Relaxed structures from a DFT study of the fcc Ir(111) / 1 atomic plane of hcp Ru(0001) / fcc Ir(111) junction

They can include metastable forms and reference structures, such as a clean host or a free molecule. Learned potentials proposed many of the starting structures, and made any amorphous part.

The stack (Ir40Ru4), relaxed in r2SCAN under constraints:
44
Lattice="5.428 0 0 -2.714 4.7008 0 0 0 36" pbc="T T F"
Ir 0 1.567 6.5
Ir 2.714 1.567 6.5
Ir -1.357 3.917 6.5
Ir 1.357 3.917 6.5
Ir 1.357 0.783 8.722
Ir 4.071 0.783 8.722
Ir 0 3.134 8.722
Ir 2.714 3.134 8.722
Ir 1.357 2.349 10.922
Ir 4.071 2.349 10.922
Ir 0 4.699 10.922
Ir 2.714 4.699 10.922
Ir -0.002 1.567 13.151
Ir 2.712 1.567 13.151
Ir -1.359 3.917 13.151
Ir 1.355 3.917 13.151
Ir 1.353 0.781 15.401
Ir 4.067 0.781 15.401
Ir -0.004 3.131 15.401
Ir 2.71 3.131 15.401
Ru 1.352 2.347 17.563
Ru 4.066 2.347 17.563
Ru -0.005 4.697 17.563
Ru 2.709 4.697 17.563
Ir 1.353 0.781 19.724
Ir 4.067 0.781 19.724
Ir -0.004 3.131 19.724
Ir 2.71 3.131 19.724
Ir -0.002 1.566 21.974
Ir 2.712 1.566 21.974
Ir -1.359 3.917 21.974
Ir 1.355 3.917 21.974
Ir 1.357 2.349 24.203
Ir 4.071 2.349 24.203
Ir 0 4.699 24.203
Ir 2.714 4.699 24.203
Ir 1.357 0.783 26.403
Ir 4.071 0.783 26.403
Ir 0 3.134 26.403
Ir 2.714 3.134 26.403
Ir 0 1.567 28.625
Ir 2.714 1.567 28.625
Ir -1.357 3.917 28.625
Ir 1.357 3.917 28.625

The stack (Ir40Ru4), relaxed in r2SCAN under constraints:
44
Lattice="5.428 0 0 -2.714 4.7008 0 0 0 36" pbc="T T F"
Ir 0 1.567 6.5
Ir 2.714 1.567 6.5
Ir -1.357 3.917 6.5
Ir 1.357 3.917 6.5
Ir 1.357 0.783 8.722
Ir 4.071 0.783 8.722
Ir 0 3.134 8.722
Ir 2.714 3.134 8.722
Ir -1.357 2.35 10.922
Ir 1.357 2.35 10.922
Ir -2.714 4.7 10.922
Ir 0 4.7 10.922
Ir -0.002 1.567 13.15
Ir 2.712 1.567 13.15
Ir -1.359 3.917 13.15
Ir 1.355 3.917 13.15
Ir 1.353 0.782 15.405
Ir 4.067 0.782 15.405
Ir -0.004 3.132 15.405
Ir 2.71 3.132 15.405
Ru 1.352 2.347 17.558
Ru 4.066 2.347 17.558
Ru -0.005 4.697 17.558
Ru 2.709 4.697 17.558
Ir 1.35 0.778 19.724
Ir 4.064 0.778 19.724
Ir -0.007 3.129 19.724
Ir 2.707 3.129 19.724
Ir 1.349 2.343 21.961
Ir 4.063 2.343 21.961
Ir -0.008 4.693 21.961
Ir 2.706 4.693 21.961
Ir -0.009 1.559 24.188
Ir 2.705 1.559 24.188
Ir -1.366 3.91 24.188
Ir 1.348 3.91 24.188
Ir 1.348 0.776 26.391
Ir 4.062 0.776 26.391
Ir -0.009 3.127 26.391
Ir 2.705 3.127 26.391
Ir 1.348 2.343 28.613
Ir 4.062 2.343 28.613
Ir -0.009 4.694 28.613
Ir 2.705 4.694 28.613

The stack (Ir40Ru4), relaxed in r2SCAN under constraints:
44
Lattice="5.428 0 0 -2.714 4.7008 0 0 0 36" pbc="T T F"
Ir 0 1.567 6.5
Ir 2.714 1.567 6.5
Ir -1.357 3.917 6.5
Ir 1.357 3.917 6.5
Ir 1.357 0.783 8.722
Ir 4.071 0.783 8.722
Ir 0 3.134 8.722
Ir 2.714 3.134 8.722
Ir -1.357 2.349 10.922
Ir 1.357 2.349 10.922
Ir -2.714 4.7 10.922
Ir 0 4.7 10.922
Ir -0.002 1.566 13.151
Ir 2.712 1.566 13.151
Ir -1.359 3.917 13.151
Ir 1.355 3.917 13.151
Ir 1.354 0.781 15.4
Ir 4.068 0.781 15.4
Ir -0.003 3.132 15.4
Ir 2.711 3.132 15.4
Ru 1.354 2.347 17.565
Ru 4.067 2.347 17.565
Ru -0.003 4.697 17.565
Ru 2.711 4.697 17.565
Ir 1.355 0.78 19.715
Ir 4.069 0.78 19.715
Ir -0.002 3.13 19.715
Ir 2.712 3.13 19.715
Ir -0.001 1.567 21.977
Ir 2.713 1.567 21.977
Ir -1.358 3.918 21.977
Ir 1.356 3.918 21.977
Ir 1.356 0.785 24.214
Ir 4.07 0.785 24.214
Ir -0.001 3.135 24.214
Ir 2.713 3.135 24.214
Ir 0 0 26.405
Ir 2.714 0 26.405
Ir -1.357 2.351 26.405
Ir 1.357 2.351 26.405
Ir 0 1.567 28.627
Ir 2.714 1.567 28.627
Ir -1.357 3.917 28.627
Ir 1.357 3.917 28.627

The stack (Ir40Ru4), relaxed in r2SCAN under constraints:
44
Lattice="5.428 0 0 -2.714 4.7008 0 0 0 36" pbc="T T F"
Ir 0 1.567 6.5
Ir 2.714 1.567 6.5
Ir -1.357 3.917 6.5
Ir 1.357 3.917 6.5
Ir 1.357 0.783 8.722
Ir 4.071 0.783 8.722
Ir 0 3.134 8.722
Ir 2.714 3.134 8.722
Ir 0 0.001 10.923
Ir 2.714 0.001 10.923
Ir -1.357 2.351 10.923
Ir 1.357 2.351 10.924
Ir -0.002 1.568 13.151
Ir 2.712 1.569 13.151
Ir -1.359 3.919 13.151
Ir 1.355 3.919 13.151
Ir 1.354 0.784 15.39
Ir 4.068 0.784 15.39
Ir -0.003 3.134 15.39
Ir 2.711 3.134 15.39
Ru -0.004 1.568 17.544
Ru 2.71 1.568 17.544
Ru -1.361 3.918 17.544
Ru 1.353 3.918 17.544
Ir 1.353 0.784 19.698
Ir 4.067 0.784 19.698
Ir -0.004 3.135 19.698
Ir 2.71 3.135 19.698
Ir -0.003 1.57 21.937
Ir 2.711 1.57 21.936
Ir -1.36 3.92 21.936
Ir 1.354 3.92 21.937
Ir -0.001 0.003 24.164
Ir 2.713 0.003 24.164
Ir -1.358 2.353 24.164
Ir 1.356 2.353 24.164
Ir 1.356 0.786 26.366
Ir 4.07 0.786 26.366
Ir -0.001 3.136 26.366
Ir 2.713 3.136 26.366
Ir -0.001 1.569 28.588
Ir 2.713 1.569 28.588
Ir -1.358 3.919 28.588
Ir 1.356 3.919 28.588

The stack (Ir40Ru4), relaxed in r2SCAN under constraints:
44
Lattice="5.428 0 0 -2.714 4.7008 0 0 0 36" pbc="T T F"
Ir 0 1.567 6.5
Ir 2.714 1.567 6.5
Ir -1.357 3.917 6.5
Ir 1.357 3.917 6.5
Ir 1.357 0.783 8.722
Ir 4.071 0.783 8.722
Ir 0 3.134 8.722
Ir 2.714 3.134 8.722
Ir 0.001 0.001 10.919
Ir 2.715 0.001 10.919
Ir -1.356 2.351 10.919
Ir 1.358 2.351 10.919
Ir 0.001 1.569 13.149
Ir 2.715 1.569 13.149
Ir -1.356 3.919 13.149
Ir 1.358 3.919 13.149
Ir 0.003 0.004 15.401
Ir 2.717 0.004 15.401
Ir -1.354 2.354 15.401
Ir 1.36 2.354 15.401
Ru 0.004 1.573 17.551
Ru 2.718 1.573 17.551
Ru -1.353 3.924 17.551
Ru 1.361 3.924 17.551
Ir 0.004 0.008 19.707
Ir 2.718 0.008 19.707
Ir -1.353 2.358 19.707
Ir 1.361 2.358 19.707
Ir 1.363 0.792 21.961
Ir 4.077 0.792 21.961
Ir 0.006 3.143 21.961
Ir 2.72 3.143 21.961
Ir 0.008 1.576 24.189
Ir 2.722 1.576 24.189
Ir -1.349 3.926 24.189
Ir 1.365 3.926 24.189
Ir 0.007 0.009 26.389
Ir 2.721 0.009 26.389
Ir -1.35 2.36 26.389
Ir 1.364 2.36 26.389
Ir 1.364 0.793 28.611
Ir 4.078 0.793 28.611
Ir 0.007 3.143 28.611
Ir 2.721 3.143 28.611

The stack (Ir40Ru4), relaxed in r2SCAN under constraints:
44
Lattice="5.428 0 0 -2.714 4.7008 0 0 0 36" pbc="T T F"
Ir 0 1.567 6.5
Ir 2.714 1.567 6.5
Ir -1.357 3.917 6.5
Ir 1.357 3.917 6.5
Ir 1.357 0.783 8.722
Ir 4.071 0.783 8.722
Ir 0 3.134 8.722
Ir 2.714 3.134 8.722
Ir 0 0 10.922
Ir 2.714 0 10.922
Ir -1.357 2.35 10.922
Ir 1.357 2.35 10.922
Ir -0.001 1.567 13.149
Ir 2.713 1.567 13.149
Ir -1.358 3.918 13.149
Ir 1.356 3.918 13.149
Ir 1.353 0.782 15.403
Ir 4.067 0.782 15.403
Ir -0.004 3.132 15.403
Ir 2.71 3.132 15.403
Ru 1.352 2.348 17.578
Ru 4.066 2.348 17.578
Ru -0.005 4.699 17.578
Ru 2.709 4.699 17.578
Ir -0.007 1.567 19.754
Ir 2.707 1.567 19.754
Ir -1.364 3.917 19.754
Ir 1.35 3.917 19.754
Ir 2.706 0.003 22.001
Ir 5.42 0.003 22.001
Ir 1.349 2.353 22.001
Ir 4.063 2.353 22.001
Ir 1.351 0.786 24.222
Ir 4.065 0.786 24.222
Ir -0.006 3.137 24.222
Ir 2.708 3.137 24.222
Ir -0.006 1.57 26.427
Ir 2.708 1.57 26.427
Ir -1.363 3.92 26.427
Ir 1.351 3.92 26.427
Ir 2.708 0.003 28.649
Ir 5.422 0.003 28.649
Ir 1.351 2.353 28.649
Ir 4.065 2.353 28.649

One of the parted halves (Ir20Ru4), relaxed in r2SCAN with the first 8 atoms held:
24
Lattice="5.428 0 0 -2.714 4.7008 0 0 0 36" pbc="T T F"
Ir 0 1.567 6.5
Ir 2.714 1.567 6.5
Ir -1.357 3.917 6.5
Ir 1.357 3.917 6.5
Ir 1.357 0.783 8.722
Ir 4.071 0.783 8.722
Ir 0 3.134 8.722
Ir 2.714 3.134 8.722
Ir 0.004 0.006 10.924
Ir 2.718 0.006 10.924
Ir -1.353 2.356 10.924
Ir 1.361 2.357 10.924
Ir 0.001 1.576 13.156
Ir 2.715 1.577 13.155
Ir -1.356 3.927 13.156
Ir 1.358 3.927 13.155
Ir 1.359 0.793 15.408
Ir 4.073 0.793 15.409
Ir 0.002 3.144 15.409
Ir 2.716 3.143 15.409
Ru 0.001 0.01 17.512
Ru 2.715 0.01 17.513
Ru -1.356 2.359 17.512
Ru 1.358 2.359 17.513

One of the parted halves (Ir20), relaxed in r2SCAN with the first 8 atoms held:
20
Lattice="5.428 0 0 -2.714 4.7008 0 0 0 36" pbc="T T F"
Ir 1.357 0.783 26.403
Ir 4.071 0.783 26.403
Ir 0 3.134 26.403
Ir 2.714 3.134 26.403
Ir 0 1.567 28.625
Ir 2.714 1.567 28.625
Ir -1.357 3.917 28.625
Ir 1.357 3.917 28.625
Ir 1.363 0.786 19.797
Ir 4.077 0.786 19.797
Ir 0.006 3.136 19.797
Ir 2.72 3.136 19.796
Ir 0.008 1.57 21.971
Ir 2.721 1.57 21.971
Ir -1.349 3.921 21.971
Ir 1.365 3.921 21.971
Ir 0.004 0.002 24.191
Ir 2.718 0.002 24.191
Ir -1.353 2.352 24.191
Ir 1.361 2.352 24.191
